Relaxed structures from a DFT study of these cases:
- a top Si atom (originally bonded to 4 O) carrying 3 HCOO (the surface has 3 H on its O atoms) on amorphous SiO2 with 1.4 free OH per nm²
- a top Si atom (originally bonded to 4 O) carrying 4 HCOO (the surface has 4 H on its O atoms) on amorphous SiO2 with 1.4 free OH per nm²
- a top Si atom (originally bonded to 4 O) on amorphous SiO2 with 1.4 free OH per nm²

They can include metastable forms and reference structures, such as a clean host or a free molecule. Learned potentials proposed many of the starting structures, and made any amorphous part.

A slab (C4H16O66Si29), relaxed in r2SCAN+rVV10 with the first 34 atoms held:
115
Lattice="12.0481 0 0 -0.1842 12.0409 0 0 0 30" pbc="T T F"
H 6.495 8.504 6
H 1.397 2.37 6.221
H 5.891 4.253 6.189
H 11.44 11.547 6.235
O 0.269 11.591 6.618
O 0.771 2.226 6.933
O 8.161 3.645 7.092
H 10.633 4.226 7.212
Si 6.606 3.958 7.436
Si 6.571 8.685 7.449
Si 0.771 0.764 7.654
O 7.192 10.182 7.744
H 2.94 4.14 7.884
Si 9.444 3.98 8.027
O 5.941 2.668 8.148
O 7.549 7.546 8.092
O 5.076 8.57 8.086
O 2.237 0.405 8.21
O 6.488 5.182 8.481
O 9.145 0.083 8.704
O 11.695 0.874 8.784
O 9.067 5.368 8.81
O 3.884 10.753 8.875
O 9.703 2.679 8.951
Si 7.654 6.183 8.968
Si 7.948 10.878 9.001
Si 3.326 0.06 9.346
Si 10.2 1.178 9.301
Si 4.285 9.267 9.312
O 8.806 9.659 9.647
O 2.968 8.441 9.835
O 6.863 11.426 10.101
O 5.329 9.28 10.562
O 2.308 11.819 10.685
Si 2.835 4.239 9.377
Si 5.298 2.548 9.628
O 2.824 5.836 9.551
O 4.485 1.149 9.658
O 4.23 3.693 9.989
O 1.625 3.525 10.25
O 7.403 6.459 10.538
O 6.542 2.798 10.631
Si 2.903 7.028 10.612
O 10.236 1.025 10.906
Si 9.301 9.576 11.209
O 1.571 6.966 11.496
O 4.282 6.982 11.483
O 10.824 9.975 11.555
Si 7.139 11.589 11.662
Si 1.223 3.202 11.821
O 9.008 3.186 11.829
O 9.049 8.092 11.758
Si 7.472 2.643 11.932
Si 5.079 8.351 11.888
O 11.676 2.899 12.027
Si 7.785 7.118 11.953
O 8.388 10.64 12.03
O 7.662 1.051 12.082
Si 10.246 2.142 12.088
Si 2.096 0.21 12.209
O 2.032 1.851 12.296
O 6.515 7.966 12.51
O 5.906 11.235 12.626
O 0.432 11.7 12.603
O 1.581 4.552 12.69
O 11.463 6.118 12.666
Si 1.023 6.116 12.756
O 4.121 9.14 12.895
Si 11.496 10.463 12.956
O 8.177 6.014 13.063
O 6.758 3.264 13.23
O 2.966 11.551 13.241
H 11.104 5.525 13.351
O 9.916 1.343 13.477
O 0.255 9.239 13.618
Si 3.642 10.243 13.965
O 10.322 10.918 14.021
O 1.582 6.957 14.058
Si 6.063 11.704 14.188
Si 9.461 0.066 14.358
O 5.695 1.143 14.445
O 7.697 11.665 14.511
Si 6.131 2.687 14.63
Si 1.259 8.46 14.63
Si 8.156 5.862 14.657
O 2.548 9.436 14.849
H 4.885 4.465 14.908
O 11.429 4.686 14.932
O 4.947 10.712 14.861
O 4.791 3.511 14.996
O 6.614 5.868 15.145
H 0.303 4.535 15.156
O 9.029 4.648 15.209
O 8.914 7.267 15.267
H 7.958 3.388 15.621
O 7.293 2.685 15.764
O 10.309 2.636 15.884
O 9.756 0.496 15.974
H 6.572 5.874 16.116
O 0.541 8.291 16.076
Si 10.4 4.453 16.249
C 9.827 7.295 16.177
H 0.497 7.403 16.438
C 9.892 1.659 16.52
H 10.086 8.293 16.528
O 10.433 6.326 16.656
O 11.802 4.344 17.302
H 9.643 1.72 17.575
O 7.769 5.765 17.576
O 9.374 4.185 17.67
C 8.294 4.784 18.077
C 0.133 3.459 18.201
O 11.64 2.414 18.476
H 1.064 3.782 18.695
H 7.876 4.305 18.975

A slab (C4H16O66Si29), relaxed in r2SCAN+rVV10 with the first 34 atoms held:
115
Lattice="12.0481 0 0 -0.1842 12.0409 0 0 0 30" pbc="T T F"
H 6.495 8.504 6
H 1.397 2.37 6.221
H 5.891 4.253 6.189
H 11.44 11.547 6.235
O 0.269 11.591 6.618
O 0.771 2.226 6.933
O 8.161 3.645 7.092
H 10.633 4.226 7.212
Si 6.606 3.958 7.436
Si 6.571 8.685 7.449
Si 0.771 0.764 7.654
O 7.192 10.182 7.744
H 2.94 4.14 7.884
Si 9.444 3.98 8.027
O 5.941 2.668 8.148
O 7.549 7.546 8.092
O 5.076 8.57 8.086
O 2.237 0.405 8.21
O 6.488 5.182 8.481
O 9.145 0.083 8.704
O 11.695 0.874 8.784
O 9.067 5.368 8.81
O 3.884 10.753 8.875
O 9.703 2.679 8.951
Si 7.654 6.183 8.968
Si 7.948 10.878 9.001
Si 3.326 0.06 9.346
Si 10.2 1.178 9.301
Si 4.285 9.267 9.312
O 8.806 9.659 9.647
O 2.968 8.441 9.835
O 6.863 11.426 10.101
O 5.329 9.28 10.562
O 2.308 11.819 10.685
Si 2.828 4.246 9.377
Si 5.295 2.555 9.63
O 2.8 5.84 9.575
O 4.483 1.153 9.659
O 4.227 3.702 9.983
O 1.622 3.514 10.239
O 7.372 6.486 10.521
Si 2.873 7.037 10.634
O 6.526 2.811 10.651
O 10.254 1.03 10.906
Si 9.308 9.575 11.209
O 1.545 6.97 11.53
O 4.254 6.998 11.507
O 10.837 9.947 11.572
Si 7.154 11.599 11.659
Si 1.231 3.212 11.818
O 9.019 3.195 11.801
O 9.033 8.094 11.764
Si 7.484 2.654 11.932
Si 7.76 7.128 11.938
Si 5.067 8.361 11.893
O 11.678 2.93 12.03
O 8.41 10.657 12.023
O 7.682 1.062 12.069
Si 10.256 2.157 12.078
Si 2.107 0.217 12.208
O 2.024 1.853 12.294
O 6.5 7.968 12.52
O 5.932 11.249 12.635
O 0.459 11.672 12.612
O 1.619 4.559 12.669
Si 1.046 6.106 12.817
O 11.48 6.11 12.785
O 4.132 9.175 12.898
O 8.134 5.967 12.984
Si 11.518 10.443 12.968
O 3.002 11.595 13.239
O 6.822 3.274 13.26
H 11.071 5.423 13.33
O 9.931 1.356 13.466
O 0.26 9.222 13.66
Si 3.673 10.288 13.965
O 10.345 10.922 14.024
O 1.645 6.983 14.077
Si 6.103 11.725 14.194
Si 9.492 0.078 14.347
O 5.772 1.175 14.453
Si 8.445 5.725 14.526
O 7.736 11.665 14.513
Si 6.261 2.698 14.686
O 9.663 4.713 14.727
Si 1.318 8.479 14.657
O 2.575 9.495 14.851
O 4.975 10.748 14.867
H 5.099 4.495 15.14
O 9.033 7.23 15.123
O 4.969 3.542 15.154
O -0.029 4.59 15.173
O 7.072 5.491 15.338
H 0.794 4.446 15.645
O 7.466 2.555 15.771
O 10.521 2.633 15.855
C 10.021 7.348 15.938
O 9.801 0.54 15.952
Si 10.647 4.442 16.111
O 0.693 8.319 16.143
H 7.826 3.357 16.179
H 10.303 8.376 16.175
H 7.113 5.559 16.323
H 0.471 7.427 16.426
C 9.953 1.712 16.465
O 10.659 6.418 16.458
O 9.131 4.394 17.073
H 9.618 1.837 17.494
O 11.642 4.386 17.566
C 8.711 5.182 18.035
O 7.592 5.655 18.03
C 11.574 3.7 18.688
H 9.429 5.387 18.842
O 10.747 2.87 18.989
H 0.352 3.976 19.363

A slab (C4H16O66Si29), relaxed in r2SCAN+rVV10 with the first 34 atoms held:
115
Lattice="12.0481 0 0 -0.1842 12.0409 0 0 0 30" pbc="T T F"
H 6.495 8.504 6
H 1.397 2.37 6.221
H 5.891 4.253 6.189
H 11.44 11.547 6.235
O 0.269 11.591 6.618
O 0.771 2.226 6.933
O 8.161 3.645 7.092
H 10.633 4.226 7.212
Si 6.606 3.958 7.436
Si 6.571 8.685 7.449
Si 0.771 0.764 7.654
O 7.192 10.182 7.744
H 2.94 4.14 7.884
Si 9.444 3.98 8.027
O 5.941 2.668 8.148
O 7.549 7.546 8.092
O 5.076 8.57 8.086
O 2.237 0.405 8.21
O 6.488 5.182 8.481
O 9.145 0.083 8.704
O 11.695 0.874 8.784
O 9.067 5.368 8.81
O 3.884 10.753 8.875
O 9.703 2.679 8.951
Si 7.654 6.183 8.968
Si 7.948 10.878 9.001
Si 3.326 0.06 9.346
Si 10.2 1.178 9.301
Si 4.285 9.267 9.312
O 8.806 9.659 9.647
O 2.968 8.441 9.835
O 6.863 11.426 10.101
O 5.329 9.28 10.562
O 2.308 11.819 10.685
Si 2.83 4.246 9.378
Si 5.296 2.554 9.631
O 2.805 5.84 9.572
O 4.484 1.153 9.659
O 4.228 3.701 9.984
O 1.624 3.517 10.242
O 7.376 6.486 10.522
Si 2.874 7.036 10.633
O 6.528 2.812 10.651
O 10.254 1.027 10.904
Si 9.314 9.579 11.207
O 1.544 6.96 11.526
O 4.254 6.999 11.508
O 10.844 9.947 11.567
Si 7.157 11.598 11.659
Si 1.232 3.209 11.82
O 9.021 3.19 11.806
O 9.035 8.1 11.763
Si 7.485 2.654 11.934
Si 7.761 7.136 11.937
Si 5.065 8.364 11.894
O 11.68 2.924 12.032
O 8.42 10.665 12.02
O 7.675 1.061 12.072
Si 10.258 2.151 12.079
Si 2.109 0.215 12.21
O 2.028 1.852 12.293
O 6.5 7.974 12.519
O 5.942 11.234 12.638
O 0.459 11.674 12.612
O 1.619 4.553 12.676
Si 1.054 6.102 12.82
O 11.487 6.11 12.807
O 4.129 9.174 12.9
O 8.139 5.986 12.992
Si 11.522 10.439 12.966
O 3.002 11.592 13.24
O 6.824 3.276 13.261
H 11.071 5.422 13.347
O 9.934 1.339 13.459
O 0.272 9.219 13.651
Si 3.673 10.286 13.97
O 10.347 10.908 14.023
O 1.663 6.981 14.072
Si 6.105 11.72 14.195
Si 9.497 0.067 14.349
O 5.765 1.17 14.436
Si 8.439 5.743 14.535
O 7.739 11.664 14.524
Si 6.247 2.694 14.68
O 9.663 4.74 14.73
Si 1.323 8.475 14.652
O 2.578 9.492 14.858
O 4.978 10.745 14.87
O 4.947 3.538 15.128
H 5.071 4.491 15.102
O -0.029 4.565 15.219
O 9.033 7.233 15.164
O 7.058 5.5 15.331
H 0.786 4.306 15.652
O 7.432 2.545 15.781
O 10.429 2.647 15.788
O 9.834 0.521 15.956
C 10.017 7.323 15.987
Si 10.621 4.424 16.119
O 0.678 8.299 16.129
H 7.814 3.341 16.178
H 10.308 8.342 16.248
H 7.088 5.56 16.315
H 0.503 7.397 16.412
C 10.023 1.69 16.459
O 10.645 6.378 16.495
O 9.082 4.364 17.072
H 9.803 1.774 17.521
O 11.481 4.337 17.657
O 0.139 2.206 17.96
C 8.68 5.164 18.034
O 7.567 5.651 18.039
C 0.083 3.373 18.276
H 9.416 5.363 18.826
H 0.596 3.762 19.17

A slab (H12O58Si28), relaxed in r2SCAN+rVV10 with the first 34 atoms held:
98
Lattice="12.0481 0 0 -0.1842 12.0409 0 0 0 30" pbc="T T F"
H 6.495 8.504 6
H 1.397 2.37 6.221
H 5.891 4.253 6.189
H 11.44 11.547 6.235
O 0.269 11.591 6.618
O 0.771 2.226 6.933
O 8.161 3.645 7.092
H 10.633 4.226 7.212
Si 6.606 3.958 7.436
Si 6.571 8.685 7.449
Si 0.771 0.764 7.654
O 7.192 10.182 7.744
H 2.94 4.14 7.884
Si 9.444 3.98 8.027
O 5.941 2.668 8.148
O 7.549 7.546 8.092
O 5.076 8.57 8.086
O 2.237 0.405 8.21
O 6.488 5.182 8.481
O 9.145 0.083 8.704
O 11.695 0.874 8.784
O 9.067 5.368 8.81
O 3.884 10.753 8.875
O 9.703 2.679 8.951
Si 7.654 6.183 8.968
Si 7.948 10.878 9.001
Si 3.326 0.06 9.346
Si 10.2 1.178 9.301
Si 4.285 9.267 9.312
O 8.806 9.659 9.647
O 2.968 8.441 9.835
O 6.863 11.426 10.101
O 5.329 9.28 10.562
O 2.308 11.819 10.685
Si 3.043 4.29 9.375
O 4.466 1.14 9.638
Si 5.364 2.459 9.622
O 3.077 5.88 9.565
O 4.421 3.697 10.026
O 1.823 3.635 10.233
O 6.696 2.319 10.533
O 7.334 6.401 10.539
Si 2.87 7.05 10.636
O 10.359 1.059 10.884
O 1.44 6.896 11.35
Si 9.121 9.449 11.256
O 9.083 3.191 11.609
O 10.56 10.06 11.646
O 11.756 3.186 11.7
O 4.12 7.101 11.674
Si 7.048 11.524 11.701
Si 7.671 2.449 11.779
Si 1.319 3.349 11.758
O 8.985 7.927 11.754
Si 10.445 2.307 11.924
Si 5.045 8.415 11.941
Si 7.683 6.984 12.014
Si 1.981 0.295 12.148
O 7.981 10.285 12.08
O 8.136 0.848 12.2
O 1.985 1.935 12.248
O 6.448 7.913 12.529
O 0.284 11.834 12.458
O 5.738 11.802 12.599
O 1.608 4.658 12.713
O 11.384 6.084 12.706
Si 0.935 6.184 12.723
O 4.237 9.39 12.918
O 6.829 2.991 13.002
Si 11.237 10.742 12.96
O 7.891 5.833 13.116
O 2.803 11.678 13.238
H 10.879 5.523 13.319
O 10.325 1.658 13.37
O 0.005 9.579 13.743
Si 9.095 0.594 13.902
O 1.423 7.22 13.903
Si 3.556 10.422 13.945
O 10.006 11.356 13.878
Si 5.968 11.989 14.258
O 7.564 11.639 14.408
O 9.673 4.644 14.519
Si 7.075 2.626 14.577
Si 8.167 5.302 14.648
Si 1.083 8.683 14.56
O 5.938 1.474 14.842
O 8.502 1.882 14.823
H 9.769 3.713 14.759
O 2.453 9.553 14.761
H 9.043 9.613 14.886
O 4.784 11.044 14.852
O 9.329 8.715 15.097
O 7.153 4.108 15.211
H 10.228 8.791 15.441
H 8.451 7.351 15.528
O 8.036 6.479 15.713
O 0.338 8.46 15.99
H 0.67 7.786 16.585

A slab (H12O58Si28), relaxed in r2SCAN+rVV10 with the first 34 atoms held:
98
Lattice="12.0481 0 0 -0.1842 12.0409 0 0 0 30" pbc="T T F"
H 6.495 8.504 6
H 1.397 2.37 6.221
H 5.891 4.253 6.189
H 11.44 11.547 6.235
O 0.269 11.591 6.618
O 0.771 2.226 6.933
O 8.161 3.645 7.092
H 10.633 4.226 7.212
Si 6.606 3.958 7.436
Si 6.571 8.685 7.449
Si 0.771 0.764 7.654
O 7.192 10.182 7.744
H 2.94 4.14 7.884
Si 9.444 3.98 8.027
O 5.941 2.668 8.148
O 7.549 7.546 8.092
O 5.076 8.57 8.086
O 2.237 0.405 8.21
O 6.488 5.182 8.481
O 9.145 0.083 8.704
O 11.695 0.874 8.784
O 9.067 5.368 8.81
O 3.884 10.753 8.875
O 9.703 2.679 8.951
Si 7.654 6.183 8.968
Si 7.948 10.878 9.001
Si 3.326 0.06 9.346
Si 10.2 1.178 9.301
Si 4.285 9.267 9.312
O 8.806 9.659 9.647
O 2.968 8.441 9.835
O 6.863 11.426 10.101
O 5.329 9.28 10.562
O 2.308 11.819 10.685
Si 3.038 4.291 9.377
O 4.47 1.138 9.635
Si 5.364 2.461 9.625
O 3.09 5.883 9.554
O 4.413 3.694 10.024
O 1.815 3.66 10.249
O 7.348 6.416 10.54
O 6.686 2.351 10.552
Si 2.885 7.048 10.63
O 10.354 1.042 10.878
O 1.455 6.89 11.342
Si 9.122 9.46 11.256
O 9.094 3.174 11.626
O 10.561 10.06 11.64
O 11.748 3.155 11.705
O 4.134 7.098 11.669
Si 7.044 11.524 11.702
Si 7.678 2.435 11.793
Si 1.302 3.347 11.768
O 9.015 7.92 11.778
Si 10.441 2.271 11.941
Si 5.042 8.424 11.944
Si 7.677 6.993 12.015
O 7.97 10.27 12.072
Si 1.983 0.297 12.152
O 8.124 0.837 12.18
O 1.995 1.941 12.247
O 6.454 7.926 12.528
O 0.28 11.848 12.453
H 10.854 6.857 12.58
O 5.732 11.789 12.601
O 1.547 4.665 12.729
Si 0.957 6.21 12.735
O 11.378 6.064 12.76
O 4.23 9.387 12.924
O 6.876 2.991 13.039
Si 11.261 10.729 12.961
O 7.892 5.84 13.117
O 2.8 11.672 13.241
O 10.328 1.581 13.364
O 0.067 9.546 13.653
Si 9.123 0.544 13.95
O 1.436 7.235 13.901
O 10.027 11.29 13.914
Si 3.553 10.42 13.961
H 10.281 5.232 14.139
Si 5.978 11.978 14.259
O 7.569 11.601 14.392
Si 7.136 2.594 14.605
Si 1.09 8.692 14.6
Si 8.11 5.335 14.664
O 9.647 4.875 14.782
O 2.469 9.552 14.791
O 5.969 1.462 14.851
O 8.53 1.819 14.865
O 4.79 11.04 14.856
H 9.462 9.409 14.994
O 7.184 4.088 15.243
O 9.77 8.516 15.199
H 8.988 8.015 15.481
O 7.71 6.617 15.6
H 11.484 8.425 15.986
O 0.409 8.474 16.036
H 7.292 6.424 16.442

A slab (H12O58Si28), relaxed in r2SCAN+rVV10 with the first 34 atoms held:
98
Lattice="12.0481 0 0 -0.1842 12.0409 0 0 0 30" pbc="T T F"
H 6.495 8.504 6
H 1.397 2.37 6.221
H 5.891 4.253 6.189
H 11.44 11.547 6.235
O 0.269 11.591 6.618
O 0.771 2.226 6.933
O 8.161 3.645 7.092
H 10.633 4.226 7.212
Si 6.606 3.958 7.436
Si 6.571 8.685 7.449
Si 0.771 0.764 7.654
O 7.192 10.182 7.744
H 2.94 4.14 7.884
Si 9.444 3.98 8.027
O 5.941 2.668 8.148
O 7.549 7.546 8.092
O 5.076 8.57 8.086
O 2.237 0.405 8.21
O 6.488 5.182 8.481
O 9.145 0.083 8.704
O 11.695 0.874 8.784
O 9.067 5.368 8.81
O 3.884 10.753 8.875
O 9.703 2.679 8.951
Si 7.654 6.183 8.968
Si 7.948 10.878 9.001
Si 3.326 0.06 9.346
Si 10.2 1.178 9.301
Si 4.285 9.267 9.312
O 8.806 9.659 9.647
O 2.968 8.441 9.835
O 6.863 11.426 10.101
O 5.329 9.28 10.562
O 2.308 11.819 10.685
Si 3.046 4.285 9.376
O 4.466 1.139 9.632
Si 5.366 2.455 9.623
O 3.1 5.878 9.56
O 4.422 3.693 10.027
O 1.822 3.645 10.236
O 6.692 2.313 10.533
O 7.33 6.418 10.537
Si 2.887 7.046 10.627
O 10.341 1.048 10.884
O 1.464 6.91 11.341
Si 9.113 9.436 11.26
O 9.065 3.187 11.601
O 11.73 3.168 11.654
Si 1.283 3.347 11.749
O 4.145 7.091 11.673
O 10.552 10.024 11.676
Si 7.043 11.518 11.702
Si 7.659 2.443 11.788
O 9.001 7.891 11.765
Si 10.421 2.302 11.927
Si 5.036 8.441 11.939
Si 7.658 6.977 12.025
Si 1.965 0.289 12.15
O 7.966 10.263 12.071
O 8.116 0.839 12.205
O 1.945 1.93 12.24
H 10.767 6.782 12.541
O 6.444 7.949 12.524
O 0.285 11.783 12.476
O 11.349 6.02 12.64
O 5.722 11.766 12.59
O 1.533 4.669 12.699
Si 0.901 6.199 12.695
O 4.189 9.383 12.901
O 6.817 2.986 13.005
Si 11.209 10.728 13
O 7.756 5.831 13.157
H 4.863 5.905 13.216
O 2.804 11.694 13.236
O 10.3 1.655 13.369
O -0.08 9.544 13.815
Si 9.078 0.606 13.922
O 5.213 5.376 13.938
O 1.347 7.226 13.888
Si 3.528 10.423 13.941
O 9.98 11.361 13.89
Si 5.945 11.968 14.251
O 7.543 11.606 14.403
Si 6.74 5.528 14.464
Si 7.037 2.619 14.586
Si 1.046 8.675 14.602
H 8.239 9.679 14.597
O 2.415 9.558 14.737
O 5.904 1.444 14.816
O 8.452 1.867 14.832
O 8.55 8.773 14.753
O 4.771 11.008 14.845
O 6.992 4.084 15.243
H 7.491 7.468 15.312
H 9.349 8.872 15.28
O 6.982 6.671 15.56
O 0.41 8.425 16.067
H 0.843 7.808 16.659

A slab (H12O58Si28), relaxed in r2SCAN+rVV10 with the first 34 atoms held:
98
Lattice="12.0481 0 0 -0.1842 12.0409 0 0 0 30" pbc="T T F"
H 6.495 8.504 6
H 1.397 2.37 6.221
H 5.891 4.253 6.189
H 11.44 11.547 6.235
O 0.269 11.591 6.618
O 0.771 2.226 6.933
O 8.161 3.645 7.092
H 10.633 4.226 7.212
Si 6.606 3.958 7.436
Si 6.571 8.685 7.449
Si 0.771 0.764 7.654
O 7.192 10.182 7.744
H 2.94 4.14 7.884
Si 9.444 3.98 8.027
O 5.941 2.668 8.148
O 7.549 7.546 8.092
O 5.076 8.57 8.086
O 2.237 0.405 8.21
O 6.488 5.182 8.481
O 9.145 0.083 8.704
O 11.695 0.874 8.784
O 9.067 5.368 8.81
O 3.884 10.753 8.875
O 9.703 2.679 8.951
Si 7.654 6.183 8.968
Si 7.948 10.878 9.001
Si 3.326 0.06 9.346
Si 10.2 1.178 9.301
Si 4.285 9.267 9.312
O 8.806 9.659 9.647
O 2.968 8.441 9.835
O 6.863 11.426 10.101
O 5.329 9.28 10.562
O 2.308 11.819 10.685
Si 2.936 4.257 9.367
O 2.891 5.851 9.528
O 4.467 1.153 9.635
Si 5.331 2.505 9.643
O 4.337 3.72 9.994
O 1.737 3.545 10.23
O 7.352 6.437 10.529
Si 2.908 7.028 10.605
O 6.526 2.506 10.749
O 10.302 1.026 10.89
Si 9.19 9.507 11.231
O 1.564 6.958 11.467
O 4.273 6.973 11.489
O 10.626 10.092 11.637
O 9.005 3.154 11.673
O 9.063 7.98 11.718
Si 7.039 11.499 11.692
O 11.688 3.091 11.815
Si 1.264 3.254 11.773
Si 5.069 8.339 11.888
Si 10.337 2.227 11.982
Si 7.561 2.488 11.978
Si 7.757 7.051 11.961
O 8.071 10.336 12.053
Si 2.007 0.218 12.185
O 7.944 0.866 12.232
O 1.969 1.865 12.276
O 11.392 6.016 12.486
O 6.494 7.92 12.518
H 11.004 5.144 12.631
O 5.699 11.496 12.576
O 0.33 11.75 12.572
O 1.576 4.589 12.682
Si 0.947 6.123 12.707
O 4.091 9.15 12.86
O 8.139 5.925 13.037
Si 11.259 10.662 13.032
O 2.853 11.55 13.227
O 10.165 1.546 13.411
O 6.97 3.022 13.372
O -0.066 9.396 13.745
H 10.359 7.379 13.895
Si 3.51 10.222 13.916
O 1.251 7.066 13.997
O 10.052 11.251 13.982
Si 9.077 0.411 14.06
Si 5.953 11.659 14.218
O 9.868 4.446 14.397
Si 8.959 5.785 14.439
O 7.562 11.404 14.379
H 9.566 3.564 14.648
Si 1.01 8.557 14.646
O 9.873 7.106 14.684
O 5.849 1.112 14.763
O 2.382 9.423 14.752
O 4.798 10.688 14.822
Si 6.966 2.288 14.857
O 8.447 1.603 15.062
O 7.925 5.671 15.703
O 6.591 3.313 16.014
H 7.016 4.189 16.017
H 7.475 6.476 15.974
H 11.682 7.91 16.241
O 0.464 8.388 16.152

A slab (H12O58Si28), relaxed in r2SCAN+rVV10 with the first 34 atoms held:
98
Lattice="12.0481 0 0 -0.1842 12.0409 0 0 0 30" pbc="T T F"
H 6.495 8.504 6
H 1.397 2.37 6.221
H 5.891 4.253 6.189
H 11.44 11.547 6.235
O 0.269 11.591 6.618
O 0.771 2.226 6.933
O 8.161 3.645 7.092
H 10.633 4.226 7.212
Si 6.606 3.958 7.436
Si 6.571 8.685 7.449
Si 0.771 0.764 7.654
O 7.192 10.182 7.744
H 2.94 4.14 7.884
Si 9.444 3.98 8.027
O 5.941 2.668 8.148
O 7.549 7.546 8.092
O 5.076 8.57 8.086
O 2.237 0.405 8.21
O 6.488 5.182 8.481
O 9.145 0.083 8.704
O 11.695 0.874 8.784
O 9.067 5.368 8.81
O 3.884 10.753 8.875
O 9.703 2.679 8.951
Si 7.654 6.183 8.968
Si 7.948 10.878 9.001
Si 3.326 0.06 9.346
Si 10.2 1.178 9.301
Si 4.285 9.267 9.312
O 8.806 9.659 9.647
O 2.968 8.441 9.835
O 6.863 11.426 10.101
O 5.329 9.28 10.562
O 2.308 11.819 10.685
Si 2.958 4.278 9.365
O 2.921 5.868 9.544
O 4.463 1.155 9.632
Si 5.333 2.501 9.641
O 4.353 3.726 9.994
O 1.752 3.577 10.217
O 7.382 6.431 10.528
Si 2.855 7.042 10.628
O 6.536 2.479 10.735
O 10.279 1.015 10.891
Si 9.197 9.564 11.228
O 1.442 6.933 11.4
O 9.005 3.187 11.625
O 4.193 7.01 11.56
O 10.628 10.163 11.632
O 11.686 3.083 11.71
Si 1.246 3.287 11.746
O 9.102 8.038 11.697
Si 7.037 11.532 11.698
Si 10.335 2.257 11.935
Si 7.848 7.041 11.941
Si 5.099 8.327 11.902
Si 7.568 2.521 11.965
O 8.056 10.354 12.059
Si 2.019 0.262 12.176
O 7.981 0.894 12.251
O 1.976 1.91 12.258
O 6.527 7.821 12.503
O 11.241 6.007 12.614
O 5.694 11.585 12.57
O 0.341 11.804 12.578
O 1.471 4.635 12.663
Si 0.817 6.156 12.687
O 8.518 5.943 12.92
O 4.207 9.202 12.901
Si 11.246 10.745 13.03
O 2.875 11.595 13.202
O 6.973 3.088 13.332
O 10.161 1.677 13.41
Si 9.983 5.889 13.655
O -0.13 9.477 13.798
O 1.187 7.124 13.94
Si 3.54 10.277 13.902
O 10.023 11.36 13.935
Si 9.038 0.514 14.026
Si 5.938 11.766 14.221
H 9.989 3.642 14.272
O 7.542 11.483 14.376
H 10.094 7.979 14.47
O 10.087 4.556 14.572
Si 0.996 8.609 14.62
O 5.841 1.228 14.735
O 2.374 9.467 14.672
Si 6.97 2.404 14.847
O 10.085 7.069 14.782
O 4.785 10.797 14.835
O 8.431 1.684 15.046
O 6.594 3.447 15.974
H 9.217 4.875 16.238
O 0.533 8.417 16.151
H 11.903 7.755 16.31
H 7.272 4.059 16.357
O 8.522 5.011 16.903
H 8.356 5.958 16.892

A slab (H12O58Si28), relaxed in r2SCAN+rVV10 with the first 34 atoms held:
98
Lattice="12.0481 0 0 -0.1842 12.0409 0 0 0 30" pbc="T T F"
H 6.495 8.504 6
H 1.397 2.37 6.221
H 5.891 4.253 6.189
H 11.44 11.547 6.235
O 0.269 11.591 6.618
O 0.771 2.226 6.933
O 8.161 3.645 7.092
H 10.633 4.226 7.212
Si 6.606 3.958 7.436
Si 6.571 8.685 7.449
Si 0.771 0.764 7.654
O 7.192 10.182 7.744
H 2.94 4.14 7.884
Si 9.444 3.98 8.027
O 5.941 2.668 8.148
O 7.549 7.546 8.092
O 5.076 8.57 8.086
O 2.237 0.405 8.21
O 6.488 5.182 8.481
O 9.145 0.083 8.704
O 11.695 0.874 8.784
O 9.067 5.368 8.81
O 3.884 10.753 8.875
O 9.703 2.679 8.951
Si 7.654 6.183 8.968
Si 7.948 10.878 9.001
Si 3.326 0.06 9.346
Si 10.2 1.178 9.301
Si 4.285 9.267 9.312
O 8.806 9.659 9.647
O 2.968 8.441 9.835
O 6.863 11.426 10.101
O 5.329 9.28 10.562
O 2.308 11.819 10.685
Si 2.947 4.259 9.368
O 2.915 5.856 9.515
O 4.464 1.152 9.628
Si 5.333 2.499 9.642
O 4.346 3.719 9.995
O 1.747 3.571 10.241
O 7.353 6.432 10.529
Si 2.926 7.026 10.598
O 6.526 2.476 10.743
O 10.274 1.022 10.89
Si 9.186 9.499 11.229
O 1.573 6.96 11.448
O 4.287 6.971 11.487
O 10.625 10.076 11.632
O 8.985 3.148 11.67
O 9.088 7.952 11.687
Si 7.033 11.485 11.695
O 11.682 3.06 11.757
Si 1.238 3.262 11.772
H 10.975 6.668 11.766
Si 5.08 8.339 11.89
Si 10.325 2.235 11.978
Si 7.552 2.475 11.98
Si 7.766 7.031 11.967
O 8.055 10.306 12.051
Si 2 0.228 12.183
O 7.945 0.848 12.25
O 1.967 1.878 12.275
O 11.353 6.121 12.463
O 6.51 7.917 12.514
O 5.691 11.486 12.574
O 0.319 11.76 12.556
O 1.493 4.611 12.689
Si 0.92 6.156 12.69
O 4.094 9.143 12.859
O 8.156 5.903 13.029
Si 11.253 10.669 13.024
O 2.839 11.543 13.224
O 10.16 1.547 13.405
O 6.929 3.01 13.358
O -0.058 9.412 13.736
Si 3.503 10.218 13.912
Si 9.058 0.418 14.034
O 1.23 7.063 14
H 10.525 7.072 13.977
O 10.032 11.25 13.957
Si 5.944 11.652 14.219
O 7.552 11.4 14.378
O 9.744 4.332 14.521
Si 8.923 5.709 14.466
Si 0.999 8.562 14.647
H 9.419 3.45 14.74
O 9.911 6.976 14.72
O 2.382 9.411 14.749
O 5.827 1.103 14.761
Si 6.936 2.287 14.848
O 4.789 10.68 14.821
O 8.422 1.61 15.038
O 7.803 5.705 15.666
H 7.302 6.511 15.812
O 6.562 3.312 16.003
H 6.956 4.204 15.998
O 0.446 8.394 16.149
H 11.668 7.908 16.241
